Relaxed structures from a DFT study of Sr in place of Ba at the 180° domain wall on (100) in tetragonal BaTiO3

They can include metastable forms and reference structures, such as a clean host or a free molecule. Learned potentials proposed many of the starting structures, and made any amorphous part.

The defect with the wall at one place (Ba35O108SrTi36), relaxed in r2SCAN+rVV10:
180
Lattice="8.3186 0 0 0 7.8106 0 -0.0004 0 35.1627" pbc="T T T"
Ba 4.146 0.019 -0.003
O 6.225 1.971 -0.003
Ba 4.146 3.924 -0.003
Ba 8.305 3.924 -0.004
O 6.225 5.876 -0.003
O 2.117 0.018 1.951
O 6.276 0.018 1.951
O 0.104 1.971 1.957
Ti 1.935 1.972 1.955
O 4.264 1.971 1.957
Ti 6.094 1.971 1.954
O 2.117 3.924 1.95
O 6.276 3.924 1.951
O 0.104 5.876 1.957
Ti 1.935 5.877 1.955
O 4.264 5.876 1.957
Ti 6.094 5.877 1.954
Ba 4.089 0.019 3.909
Ba 8.248 0.019 3.909
O 2.113 1.971 3.909
O 6.272 1.971 3.909
Ba 4.089 3.924 3.909
Ba 8.248 3.924 3.909
O 2.113 5.876 3.909
O 6.272 5.876 3.909
O 2.111 0.019 5.864
O 6.271 0.018 5.864
O 0.105 1.971 5.864
Ti 1.93 1.971 5.864
O 4.265 1.971 5.864
Ti 6.089 1.971 5.864
O 2.111 3.924 5.864
O 6.271 3.924 5.864
O 0.105 5.877 5.864
Ti 1.93 5.876 5.864
O 4.265 5.877 5.864
Ti 6.089 5.876 5.864
Ba 4.089 0.018 7.819
Ba 8.248 0.018 7.82
O 2.113 1.971 7.819
O 6.272 1.971 7.819
Ba 4.089 3.924 7.819
Ba 8.248 3.924 7.82
O 2.113 5.876 7.819
O 6.272 5.876 7.819
O 2.117 0.018 9.778
O 6.276 0.018 9.778
O 0.104 1.971 9.772
Ti 1.935 1.971 9.774
O 4.264 1.971 9.772
Ti 6.094 1.972 9.774
O 2.117 3.924 9.778
O 6.276 3.924 9.778
O 0.104 5.876 9.772
Ti 1.935 5.877 9.774
O 4.264 5.876 9.772
Ti 6.094 5.877 9.774
Ba 4.146 0.019 11.732
Ba 8.305 0.019 11.732
O 2.066 1.971 11.732
O 6.225 1.971 11.732
Ba 4.146 3.924 11.732
Ba 8.305 3.924 11.732
O 2.066 5.877 11.732
O 6.225 5.876 11.732
O 2.015 0.018 13.686
O 6.174 0.018 13.687
Ti 2.197 1.972 13.69
O 4.028 1.971 13.692
Ti 6.356 1.972 13.69
O 8.186 1.971 13.692
O 2.015 3.924 13.685
O 6.174 3.923 13.686
Ti 2.197 5.877 13.69
O 4.028 5.876 13.692
Ti 6.356 5.877 13.69
O 8.186 5.877 13.692
Ba 0.043 0.019 15.644
Ba 4.202 0.019 15.645
O 2.02 1.972 15.644
O 6.177 1.972 15.645
Ba 0.043 3.924 15.643
Ba 4.202 3.924 15.645
O 2.02 5.875 15.644
O 6.177 5.875 15.645
O 2.022 0.018 17.596
O 6.179 0.019 17.598
Ti 2.202 1.973 17.599
O 4.027 1.972 17.604
Ti 6.361 1.972 17.6
O 8.185 1.975 17.597
O 2.021 3.923 17.6
O 6.178 3.924 17.602
Ti 2.202 5.877 17.599
O 4.027 5.876 17.604
Ti 6.361 5.876 17.6
O 8.185 5.873 17.597
Ba 0.042 0.019 19.548
Ba 4.203 0.019 19.555
O 2.007 1.968 19.55
O 6.187 1.968 19.556
Ba 0.04 3.924 19.555
Ba 4.207 3.924 19.562
O 2.007 5.878 19.55
O 6.187 5.879 19.556
O 1.994 0.018 21.518
O 6.182 0.018 21.509
O 8.199 1.927 21.538
Ti 2.185 1.966 21.504
O 4.013 1.969 21.505
Ti 6.378 1.958 21.514
O 2.006 3.923 21.508
O 6.208 3.923 21.506
Ti 2.185 5.884 21.504
O 4.013 5.879 21.505
Ti 6.378 5.892 21.514
O 8.199 5.92 21.538
Sr 0.123 0.019 23.446
Ba 4.199 0.019 23.445
O 1.984 1.943 23.445
O 6.172 1.962 23.445
Ba 0.042 3.924 23.445
Ba 4.204 3.925 23.445
O 1.984 5.902 23.445
O 6.172 5.886 23.445
O 1.994 0.018 25.372
O 6.182 0.018 25.382
O 8.199 1.927 25.353
Ti 2.185 1.967 25.387
O 4.013 1.969 25.386
Ti 6.378 1.958 25.377
O 2.006 3.923 25.383
O 6.208 3.924 25.385
Ti 2.185 5.884 25.387
O 4.013 5.878 25.386
Ti 6.378 5.892 25.377
O 8.199 5.921 25.353
Ba 0.043 0.019 27.344
Ba 4.203 0.019 27.337
O 2.007 1.968 27.34
O 6.187 1.968 27.335
Ba 0.04 3.924 27.336
Ba 4.207 3.925 27.329
O 2.007 5.878 27.34
O 6.187 5.879 27.335
O 2.022 0.018 29.295
O 6.179 0.018 29.293
Ti 2.202 1.974 29.292
O 4.027 1.972 29.287
Ti 6.361 1.973 29.291
O 8.185 1.975 29.294
O 2.021 3.923 29.29
O 6.178 3.924 29.289
Ti 2.202 5.877 29.292
O 4.027 5.876 29.287
Ti 6.361 5.877 29.291
O 8.185 5.873 29.294
Ba 0.043 0.019 31.247
Ba 4.202 0.019 31.246
O 2.02 1.971 31.246
O 6.177 1.972 31.247
Ba 0.043 3.924 31.248
Ba 4.202 3.924 31.246
O 2.02 5.875 31.247
O 6.177 5.875 31.246
O 2.015 0.018 33.205
O 6.174 0.018 33.205
Ti 2.197 1.972 33.202
O 4.027 1.971 33.199
Ti 6.356 1.972 33.201
O 8.186 1.971 33.199
O 2.015 3.923 33.206
O 6.174 3.924 33.206
Ti 2.197 5.877 33.202
O 4.027 5.877 33.199
Ti 6.356 5.877 33.201
O 8.186 5.877 33.199
Ba 8.304 0.019 35.159
O 2.066 1.971 35.159
O 2.066 5.876 35.159

The defect with the wall at one place (Ba35O108SrTi36), relaxed in r2SCAN+rVV10:
180
Lattice="8.3186 0 0 0 7.8106 0 -0.0004 0 35.1627" pbc="T T T"
Ba 4.145 0.018 0.009
Ba 8.305 0.018 0.009
O 2.066 1.97 0.009
O 6.225 1.97 0.009
Ba 4.145 3.924 0.009
Ba 8.305 3.924 0.009
O 2.066 5.875 0.008
O 6.225 5.876 0.009
O 2.117 0.018 1.963
O 6.276 0.018 1.963
O 0.104 1.97 1.969
Ti 1.935 1.971 1.967
O 4.263 1.97 1.969
Ti 6.093 1.971 1.967
O 2.116 3.923 1.962
O 6.276 3.923 1.962
O 0.104 5.876 1.969
Ti 1.935 5.877 1.967
O 4.263 5.876 1.969
Ti 6.093 5.876 1.967
Ba 4.088 0.018 3.922
Ba 8.248 0.018 3.921
O 2.113 1.971 3.922
O 6.271 1.971 3.921
Ba 4.088 3.923 3.922
Ba 8.248 3.923 3.92
O 2.114 5.875 3.921
O 6.271 5.875 3.921
O 2.111 0.018 5.875
O 6.268 0.018 5.873
O 0.105 1.974 5.874
Ti 1.93 1.97 5.877
O 4.263 1.971 5.881
Ti 6.089 1.971 5.876
O 2.113 3.924 5.879
O 6.27 3.923 5.878
O 0.105 5.872 5.874
Ti 1.93 5.875 5.878
O 4.263 5.875 5.881
Ti 6.088 5.874 5.876
Ba 4.087 0.018 7.832
Ba 8.248 0.017 7.825
O 2.103 1.969 7.833
O 6.284 1.968 7.828
Ba 4.083 3.923 7.84
Ba 8.25 3.923 7.832
O 2.103 5.879 7.833
O 6.283 5.878 7.828
O 2.109 0.019 9.786
O 6.296 0.017 9.796
O 0.091 1.926 9.816
Ti 1.912 1.955 9.791
O 4.278 1.969 9.782
Ti 6.106 1.965 9.781
O 2.082 3.924 9.784
O 6.285 3.922 9.785
O 0.092 5.92 9.816
Ti 1.912 5.889 9.791
O 4.278 5.877 9.782
Ti 6.105 5.882 9.781
Ba 4.092 0.018 11.723
Sr 8.167 0.018 11.723
O 6.306 1.944 11.723
O 2.118 1.962 11.723
Ba 4.086 3.923 11.723
Ba 8.248 3.923 11.723
O 2.118 5.886 11.723
O 6.306 5.902 11.723
O 6.296 0.017 13.65
O 0.091 1.926 13.63
O 0.092 5.92 13.63
O 2.109 0.019 13.659
Ti 1.912 1.956 13.654
O 4.277 1.969 13.664
Ti 6.105 1.964 13.664
O 2.082 3.924 13.662
O 6.285 3.923 13.66
Ti 1.912 5.89 13.654
O 4.277 5.877 13.663
Ti 6.105 5.881 13.664
Ba 4.087 0.018 15.614
Ba 8.248 0.018 15.621
O 2.103 1.969 15.612
O 6.283 1.967 15.618
Ba 4.083 3.923 15.606
Ba 8.25 3.923 15.613
O 2.103 5.88 15.612
O 6.284 5.877 15.618
O 2.111 0.019 17.57
O 6.268 0.017 17.572
O 0.105 1.974 17.571
Ti 1.929 1.97 17.568
O 4.263 1.971 17.564
Ti 6.088 1.973 17.569
O 2.112 3.924 17.566
O 6.269 3.922 17.568
O 0.105 5.872 17.571
Ti 1.929 5.874 17.568
O 4.263 5.875 17.564
Ti 6.089 5.877 17.569
Ba 4.088 0.018 19.523
Ba 8.247 0.018 19.524
O 2.113 1.972 19.523
O 6.27 1.971 19.524
Ba 4.088 3.924 19.523
Ba 8.248 3.923 19.525
O 2.113 5.876 19.523
O 6.271 5.874 19.524
O 2.116 0.018 21.482
O 6.275 0.017 21.482
O 0.104 1.97 21.476
Ti 1.935 1.971 21.478
O 4.263 1.971 21.476
Ti 6.093 1.972 21.479
O 2.116 3.923 21.482
O 6.275 3.922 21.483
O 0.104 5.876 21.476
Ti 1.934 5.876 21.478
O 4.263 5.876 21.476
Ti 6.093 5.877 21.478
Ba 4.145 0.018 23.436
Ba 8.304 0.018 23.436
O 2.065 1.97 23.436
O 6.224 1.97 23.436
Ba 4.145 3.924 23.436
Ba 8.304 3.924 23.436
O 2.065 5.876 23.436
O 6.224 5.875 23.436
O 2.014 0.017 25.39
O 6.173 0.017 25.39
Ti 2.196 1.972 25.394
O 4.027 1.971 25.396
Ti 6.356 1.972 25.394
O 8.186 1.971 25.396
O 2.014 3.923 25.39
O 6.173 3.922 25.39
Ti 2.196 5.877 25.394
O 4.027 5.876 25.396
Ti 6.356 5.877 25.394
O 8.186 5.876 25.396
Ba 0.042 0.019 27.349
Ba 4.201 0.019 27.349
O 2.018 1.97 27.349
O 6.177 1.97 27.349
Ba 0.042 3.924 27.349
Ba 4.201 3.924 27.349
O 2.018 5.875 27.349
O 6.177 5.875 27.349
O 2.02 0.017 29.304
O 6.179 0.017 29.304
Ti 2.201 1.973 29.304
O 4.026 1.97 29.304
Ti 6.361 1.973 29.304
O 8.185 1.97 29.304
O 2.02 3.922 29.304
O 6.179 3.922 29.304
Ti 2.201 5.878 29.304
O 4.026 5.876 29.304
Ti 6.36 5.878 29.304
O 8.185 5.876 29.304
Ba 0.042 0.019 31.259
Ba 4.201 0.019 31.259
O 2.018 1.97 31.258
O 6.177 1.97 31.259
Ba 0.042 3.924 31.259
Ba 4.201 3.924 31.259
O 2.018 5.875 31.259
O 6.177 5.875 31.259
O 2.014 0.017 33.217
O 6.173 0.017 33.217
Ti 2.196 1.972 33.214
O 4.027 1.971 33.211
Ti 6.356 1.972 33.214
O 8.186 1.971 33.211
O 2.014 3.922 33.217
O 6.173 3.923 33.218
Ti 2.196 5.877 33.214
O 4.027 5.876 33.211
Ti 6.356 5.877 33.214
O 8.186 5.876 33.211

The defect with the wall at one place (Ba35O108SrTi36), relaxed in r2SCAN+rVV10:
180
Lattice="8.3186 0 0 0 7.8106 0 -0.0004 0 35.1627" pbc="T T T"
Ba 4.146 0.019 0.003
Ba 8.305 0.019 0.003
O 2.066 1.972 0.003
O 6.225 1.971 0.003
Ba 4.146 3.925 0.003
Ba 8.305 3.925 0.003
O 2.066 5.877 0.003
O 6.225 5.877 0.003
O 2.117 0.019 1.957
O 6.276 0.019 1.957
O 0.104 1.972 1.963
Ti 1.935 1.972 1.961
O 4.264 1.972 1.963
Ti 6.094 1.972 1.962
O 2.117 3.924 1.957
O 6.276 3.924 1.957
O 0.104 5.877 1.963
Ti 1.935 5.878 1.961
O 4.264 5.877 1.963
Ti 6.094 5.877 1.962
Ba 4.089 0.019 3.916
Ba 8.248 0.019 3.916
O 2.113 1.972 3.916
O 6.272 1.971 3.916
Ba 4.089 3.925 3.916
Ba 8.248 3.924 3.916
O 2.113 5.877 3.916
O 6.272 5.877 3.916
O 2.112 0.019 5.872
O 6.27 0.019 5.871
O 0.105 1.971 5.871
Ti 1.93 1.972 5.87
O 4.264 1.972 5.871
Ti 6.088 1.972 5.872
O 2.111 3.925 5.87
O 6.27 3.924 5.87
O 0.106 5.877 5.871
Ti 1.93 5.877 5.87
O 4.264 5.877 5.871
Ti 6.088 5.877 5.872
Ba 4.089 0.019 7.828
Ba 8.247 0.019 7.826
O 2.114 1.974 7.826
O 6.271 1.972 7.826
Ba 4.09 3.924 7.828
Ba 8.247 3.924 7.825
O 2.114 5.877 7.826
O 6.271 5.876 7.826
O 2.116 0.02 9.782
O 6.275 0.018 9.783
O 0.103 1.975 9.775
Ti 1.934 1.971 9.779
O 4.264 1.972 9.784
Ti 6.095 1.973 9.783
O 2.118 3.926 9.787
O 6.276 3.923 9.787
O 0.103 5.873 9.776
Ti 1.934 5.874 9.779
O 4.264 5.877 9.784
Ti 6.095 5.878 9.783
Ba 4.144 0.019 11.74
Ba 8.306 0.018 11.733
O 2.056 1.97 11.736
O 6.236 1.969 11.74
Ba 4.148 3.924 11.747
Ba 8.303 3.924 11.74
O 2.057 5.881 11.736
O 6.236 5.878 11.74
O 1.989 0.02 13.704
O 6.175 0.019 13.691
O 8.199 1.927 13.728
Ti 2.181 1.966 13.693
O 4.014 1.971 13.696
Ti 6.373 1.955 13.702
O 1.999 3.925 13.692
O 6.202 3.925 13.692
Ti 2.18 5.883 13.693
O 4.014 5.878 13.696
Ti 6.373 5.889 13.702
O 8.199 5.922 13.728
Sr 0.122 0.019 15.633
Ba 4.198 0.018 15.633
O 1.984 1.946 15.634
O 6.174 1.961 15.633
Ba 0.041 3.924 15.633
Ba 4.204 3.924 15.633
O 1.985 5.905 15.634
O 6.174 5.888 15.634
O 8.199 1.928 17.542
O 8.199 5.921 17.542
O 1.994 0.021 17.561
O 6.182 0.019 17.571
Ti 2.185 1.963 17.575
O 4.013 1.97 17.575
Ti 6.378 1.957 17.566
O 2.006 3.926 17.572
O 6.208 3.924 17.572
Ti 2.186 5.88 17.575
O 4.013 5.879 17.575
Ti 6.379 5.891 17.566
Ba 0.043 0.019 19.532
Ba 4.203 0.018 19.525
O 2.007 1.97 19.529
O 6.187 1.969 19.523
Ba 0.04 3.924 19.524
Ba 4.207 3.924 19.517
O 2.007 5.881 19.529
O 6.187 5.879 19.523
O 2.022 0.02 21.483
O 6.18 0.019 21.481
Ti 2.202 1.972 21.481
O 4.027 1.972 21.476
Ti 6.361 1.972 21.48
O 8.185 1.975 21.483
O 2.021 3.925 21.479
O 6.178 3.924 21.477
Ti 2.202 5.875 21.481
O 4.027 5.876 21.476
Ti 6.361 5.877 21.479
O 8.185 5.873 21.483
Ba 0.043 0.019 23.435
Ba 4.203 0.019 23.434
O 2.019 1.973 23.435
O 6.176 1.972 23.435
Ba 0.043 3.925 23.436
Ba 4.203 3.924 23.434
O 2.019 5.876 23.435
O 6.176 5.876 23.434
O 2.021 0.019 25.389
O 6.18 0.019 25.389
Ti 2.202 1.973 25.39
O 4.027 1.972 25.389
Ti 6.361 1.973 25.389
O 8.186 1.972 25.389
O 2.021 3.924 25.39
O 6.18 3.924 25.39
Ti 2.202 5.878 25.389
O 4.027 5.877 25.389
Ti 6.36 5.878 25.389
O 8.185 5.877 25.389
Ba 0.043 0.02 27.344
Ba 4.203 0.02 27.344
O 2.018 1.971 27.344
O 6.177 1.971 27.344
Ba 0.043 3.925 27.344
Ba 4.203 3.925 27.344
O 2.018 5.877 27.344
O 6.177 5.877 27.344
O 2.02 0.019 29.299
O 6.18 0.019 29.299
Ti 2.201 1.973 29.298
O 4.026 1.972 29.298
Ti 6.361 1.973 29.298
O 8.186 1.972 29.298
O 2.021 3.924 29.298
O 6.18 3.924 29.298
Ti 2.202 5.878 29.298
O 4.026 5.877 29.298
Ti 6.361 5.878 29.298
O 8.186 5.877 29.298
Ba 0.043 0.02 31.254
Ba 4.202 0.02 31.254
O 2.018 1.971 31.253
O 6.178 1.971 31.253
Ba 0.043 3.925 31.254
Ba 4.202 3.925 31.254
O 2.018 5.877 31.253
O 6.178 5.877 31.253
O 2.015 0.019 33.212
O 6.174 0.019 33.211
Ti 2.197 1.973 33.208
O 4.027 1.972 33.205
Ti 6.356 1.973 33.208
O 8.187 1.972 33.206
O 2.015 3.924 33.212
O 6.174 3.924 33.211
Ti 2.197 5.878 33.208
O 4.027 5.877 33.206
Ti 6.356 5.878 33.208
O 8.187 5.877 33.206

The defect with the wall at one place (Ba35O108SrTi36), relaxed in r2SCAN+rVV10:
180
Lattice="8.3186 0 0 0 7.8106 0 -0.0004 0 35.1627" pbc="T T T"
Ba 4.145 0.019 0.003
Ba 8.304 0.019 0.003
O 2.066 1.972 0.003
O 6.225 1.971 0.003
Ba 4.145 3.925 0.003
Ba 8.304 3.925 0.003
O 2.065 5.877 0.003
O 6.225 5.877 0.003
O 2.115 0.019 1.957
O 6.275 0.019 1.957
O 0.103 1.972 1.963
Ti 1.933 1.972 1.961
O 4.263 1.972 1.963
Ti 6.093 1.972 1.961
O 2.115 3.924 1.957
O 6.275 3.924 1.957
O 0.103 5.877 1.963
Ti 1.933 5.877 1.962
O 4.263 5.877 1.963
Ti 6.093 5.878 1.961
Ba 4.087 0.019 3.915
Ba 8.246 0.019 3.915
O 2.111 1.972 3.916
O 6.27 1.971 3.916
Ba 4.087 3.925 3.915
Ba 8.246 3.925 3.915
O 2.111 5.877 3.915
O 6.27 5.877 3.916
O 2.108 0.019 5.87
O 6.268 0.019 5.871
O 0.102 1.972 5.871
Ti 1.927 1.972 5.871
O 4.262 1.972 5.87
Ti 6.086 1.972 5.87
O 2.108 3.925 5.87
O 6.268 3.924 5.869
O 0.102 5.877 5.871
Ti 1.927 5.877 5.872
O 4.261 5.877 5.87
Ti 6.086 5.877 5.87
Ba 4.084 0.019 7.825
Ba 8.244 0.019 7.825
O 2.111 1.973 7.825
O 6.268 1.972 7.825
Ba 4.084 3.925 7.826
Ba 8.244 3.924 7.824
O 2.111 5.877 7.825
O 6.269 5.875 7.825
O 2.107 0.02 9.779
O 6.264 0.018 9.777
O 0.102 1.975 9.777
Ti 1.926 1.971 9.781
O 4.259 1.972 9.783
Ti 6.084 1.973 9.778
O 2.109 3.926 9.783
O 6.265 3.923 9.782
O 0.101 5.874 9.777
Ti 1.926 5.875 9.781
O 4.259 5.876 9.784
Ti 6.084 5.877 9.779
Ba 4.082 0.019 11.736
Ba 8.244 0.018 11.728
O 2.099 1.971 11.736
O 6.277 1.967 11.731
Ba 4.081 3.924 11.745
Ba 8.245 3.924 11.735
O 2.098 5.881 11.736
O 6.277 5.88 11.731
O 2.101 0.02 13.696
O 6.3 0.019 13.706
O 0.083 1.932 13.714
Ti 1.912 1.959 13.694
O 4.272 1.967 13.684
Ti 6.108 1.961 13.684
O 2.086 3.925 13.692
O 6.286 3.925 13.692
O 0.083 5.918 13.714
Ti 1.912 5.888 13.696
O 4.271 5.88 13.684
Ti 6.108 5.882 13.684
Ba 4.145 0.018 15.63
Sr 8.305 0.018 15.63
O 2.047 1.955 15.628
O 6.244 1.953 15.632
Ba 4.146 3.923 15.63
Ba 8.305 3.923 15.63
O 2.048 5.898 15.628
O 6.243 5.895 15.633
O 8.208 1.931 17.547
O 8.208 5.918 17.546
O 1.992 0.021 17.554
O 6.189 0.019 17.565
Ti 2.183 1.96 17.576
O 4.019 1.968 17.577
Ti 6.379 1.959 17.566
O 2.005 3.927 17.568
O 6.205 3.924 17.568
Ti 2.183 5.881 17.576
O 4.019 5.881 17.576
Ti 6.379 5.889 17.565
Ba 0.046 0.019 19.532
Ba 4.208 0.018 19.524
O 2.014 1.97 19.529
O 6.193 1.969 19.524
Ba 0.045 3.924 19.525
Ba 4.21 3.923 19.516
O 2.014 5.882 19.529
O 6.193 5.879 19.524
O 2.027 0.02 21.484
O 6.184 0.019 21.482
Ti 2.206 1.971 21.482
O 4.032 1.972 21.477
Ti 6.365 1.972 21.48
O 8.19 1.975 21.484
O 2.026 3.925 21.478
O 6.182 3.924 21.478
Ti 2.207 5.876 21.482
O 4.032 5.876 21.477
Ti 6.365 5.876 21.479
O 8.19 5.874 21.484
Ba 0.047 0.019 23.435
Ba 4.207 0.019 23.435
O 2.022 1.973 23.435
O 6.18 1.972 23.435
Ba 0.047 3.925 23.436
Ba 4.207 3.924 23.434
O 2.023 5.876 23.435
O 6.18 5.876 23.435
O 2.024 0.019 25.389
O 6.183 0.019 25.39
Ti 2.205 1.973 25.39
O 4.03 1.972 25.39
Ti 6.364 1.973 25.389
O 8.189 1.971 25.39
O 2.024 3.924 25.39
O 6.183 3.924 25.39
Ti 2.205 5.878 25.39
O 4.03 5.877 25.39
Ti 6.364 5.878 25.389
O 8.189 5.877 25.389
Ba 0.046 0.02 27.344
Ba 4.205 0.02 27.345
O 2.02 1.971 27.344
O 6.179 1.971 27.344
Ba 0.046 3.925 27.344
Ba 4.205 3.925 27.345
O 2.02 5.877 27.344
O 6.179 5.877 27.344
O 2.022 0.019 29.299
O 6.182 0.019 29.299
Ti 2.203 1.973 29.299
O 4.028 1.972 29.299
Ti 6.363 1.973 29.298
O 8.188 1.972 29.299
O 2.022 3.924 29.299
O 6.182 3.924 29.299
Ti 2.203 5.878 29.299
O 4.028 5.877 29.299
Ti 6.363 5.878 29.298
O 8.188 5.877 29.299
Ba 0.044 0.02 31.254
Ba 4.203 0.02 31.254
O 2.019 1.971 31.253
O 6.179 1.971 31.253
Ba 0.044 3.925 31.254
Ba 4.203 3.925 31.254
O 2.019 5.877 31.253
O 6.179 5.877 31.253
O 2.015 0.019 33.212
O 6.174 0.019 33.212
Ti 2.197 1.973 33.208
O 4.027 1.972 33.206
Ti 6.356 1.973 33.208
O 8.187 1.972 33.206
O 2.015 3.924 33.212
O 6.174 3.924 33.212
Ti 2.197 5.878 33.208
O 4.027 5.877 33.206
Ti 6.356 5.878 33.208
O 8.187 5.877 33.206

The defect with the wall at one place (Ba35O108SrTi36), relaxed in r2SCAN+rVV10:
180
Lattice="8.3186 0 0 0 7.8106 0 -0.0004 0 35.1627" pbc="T T T"
Ba 4.145 0.019 0.004
Ba 8.304 0.02 0.004
O 2.065 1.971 0.004
O 6.224 1.971 0.004
Ba 4.145 3.925 0.004
Ba 8.304 3.925 0.005
O 2.065 5.877 0.004
O 6.224 5.877 0.004
O 2.116 0.019 1.958
O 6.275 0.019 1.958
O 0.103 1.972 1.964
Ti 1.934 1.972 1.962
O 4.263 1.972 1.964
Ti 6.093 1.972 1.962
O 2.116 3.924 1.958
O 6.275 3.924 1.958
O 0.104 5.877 1.965
Ti 1.934 5.878 1.962
O 4.263 5.877 1.964
Ti 6.093 5.878 1.962
Ba 4.088 0.019 3.917
Ba 8.247 0.019 3.917
O 2.112 1.972 3.917
O 6.271 1.971 3.917
Ba 4.088 3.925 3.917
Ba 8.248 3.924 3.917
O 2.112 5.877 3.917
O 6.271 5.877 3.917
O 2.11 0.02 5.872
O 6.269 0.019 5.872
O 0.104 1.971 5.872
Ti 1.929 1.972 5.872
O 4.263 1.972 5.872
Ti 6.088 1.972 5.872
O 2.11 3.925 5.871
O 6.269 3.924 5.871
O 0.104 5.877 5.872
Ti 1.929 5.877 5.872
O 4.263 5.877 5.872
Ti 6.088 5.877 5.872
Ba 4.087 0.019 7.827
Ba 8.246 0.019 7.826
O 2.114 1.973 7.827
O 6.271 1.972 7.826
Ba 4.087 3.925 7.827
Ba 8.247 3.924 7.825
O 2.114 5.877 7.827
O 6.271 5.875 7.826
O 2.11 0.021 9.78
O 6.267 0.018 9.778
O 0.105 1.975 9.778
Ti 1.929 1.97 9.782
O 4.262 1.972 9.785
Ti 6.088 1.974 9.78
O 2.112 3.926 9.784
O 6.269 3.923 9.782
O 0.104 5.874 9.779
Ti 1.929 5.875 9.782
O 4.263 5.876 9.786
Ti 6.088 5.878 9.781
Ba 4.086 0.019 11.736
Ba 8.247 0.018 11.729
O 2.103 1.971 11.738
O 6.283 1.968 11.732
Ba 4.083 3.924 11.744
Ba 8.25 3.924 11.737
O 2.103 5.882 11.738
O 6.283 5.878 11.732
O 2.108 0.021 13.691
O 6.296 0.018 13.701
O 0.091 1.928 13.72
Ti 1.911 1.955 13.695
O 4.277 1.97 13.686
Ti 6.105 1.964 13.686
O 2.082 3.927 13.689
O 6.285 3.924 13.69
O 0.091 5.922 13.72
Ti 1.911 5.889 13.696
O 4.277 5.879 13.686
Ti 6.105 5.881 13.686
Ba 4.092 0.018 15.628
Sr 8.168 0.017 15.628
O 6.305 1.944 15.627
O 2.116 1.964 15.627
Ba 4.086 3.924 15.628
Ba 8.249 3.923 15.628
O 2.116 5.89 15.627
O 6.306 5.903 15.627
O 0.091 1.927 17.533
O 0.092 5.923 17.533
O 2.116 0.022 17.57
O 6.301 0.018 17.558
Ti 1.917 1.954 17.559
O 4.276 1.97 17.566
Ti 6.109 1.966 17.569
O 2.088 3.928 17.57
O 6.291 3.924 17.569
Ti 1.917 5.888 17.56
O 4.276 5.878 17.565
Ti 6.109 5.883 17.569
Ba 4.146 0.018 19.522
Ba 8.303 0.018 19.528
O 2.054 1.972 19.521
O 6.234 1.968 19.525
Ba 4.142 3.924 19.514
Ba 8.306 3.924 19.521
O 2.054 5.881 19.521
O 6.234 5.879 19.525
O 2.015 0.02 21.478
O 6.174 0.019 21.479
Ti 2.195 1.971 21.478
O 4.026 1.972 21.477
Ti 6.357 1.973 21.482
O 8.187 1.975 21.486
O 2.015 3.925 21.474
O 6.172 3.924 21.475
Ti 2.195 5.876 21.478
O 4.026 5.876 21.478
Ti 6.356 5.876 21.482
O 8.187 5.873 21.486
Ba 0.043 0.019 23.435
Ba 4.201 0.019 23.433
O 2.019 1.972 23.435
O 6.176 1.972 23.435
Ba 0.043 3.925 23.436
Ba 4.2 3.925 23.433
O 2.019 5.877 23.435
O 6.176 5.875 23.436
O 2.02 0.019 25.389
O 6.179 0.019 25.389
Ti 2.202 1.973 25.39
O 4.026 1.972 25.39
Ti 6.36 1.973 25.391
O 8.185 1.971 25.39
O 2.02 3.924 25.39
O 6.179 3.924 25.39
Ti 2.201 5.878 25.389
O 4.026 5.877 25.39
Ti 6.36 5.878 25.391
O 8.185 5.877 25.39
Ba 0.043 0.02 27.345
Ba 4.202 0.02 27.345
O 2.017 1.971 27.345
O 6.176 1.971 27.345
Ba 0.043 3.925 27.345
Ba 4.202 3.925 27.345
O 2.017 5.877 27.345
O 6.176 5.877 27.345
O 2.02 0.018 29.3
O 6.179 0.018 29.3
Ti 2.201 1.973 29.299
O 4.026 1.972 29.299
Ti 6.36 1.973 29.299
O 8.185 1.972 29.299
O 2.02 3.924 29.299
O 6.179 3.924 29.3
Ti 2.201 5.879 29.299
O 4.026 5.877 29.299
Ti 6.36 5.878 29.299
O 8.185 5.877 29.299
Ba 0.042 0.02 31.255
Ba 4.201 0.02 31.255
O 2.018 1.971 31.254
O 6.177 1.971 31.254
Ba 0.042 3.925 31.255
Ba 4.201 3.925 31.255
O 2.018 5.876 31.254
O 6.177 5.876 31.254
O 2.014 0.019 33.213
O 6.173 0.019 33.213
Ti 2.196 1.973 33.209
O 4.026 1.972 33.207
Ti 6.355 1.973 33.209
O 8.186 1.972 33.207
O 2.014 3.924 33.213
O 6.173 3.924 33.213
Ti 2.196 5.878 33.209
O 4.026 5.877 33.207
Ti 6.355 5.878 33.209
O 8.186 5.877 33.207
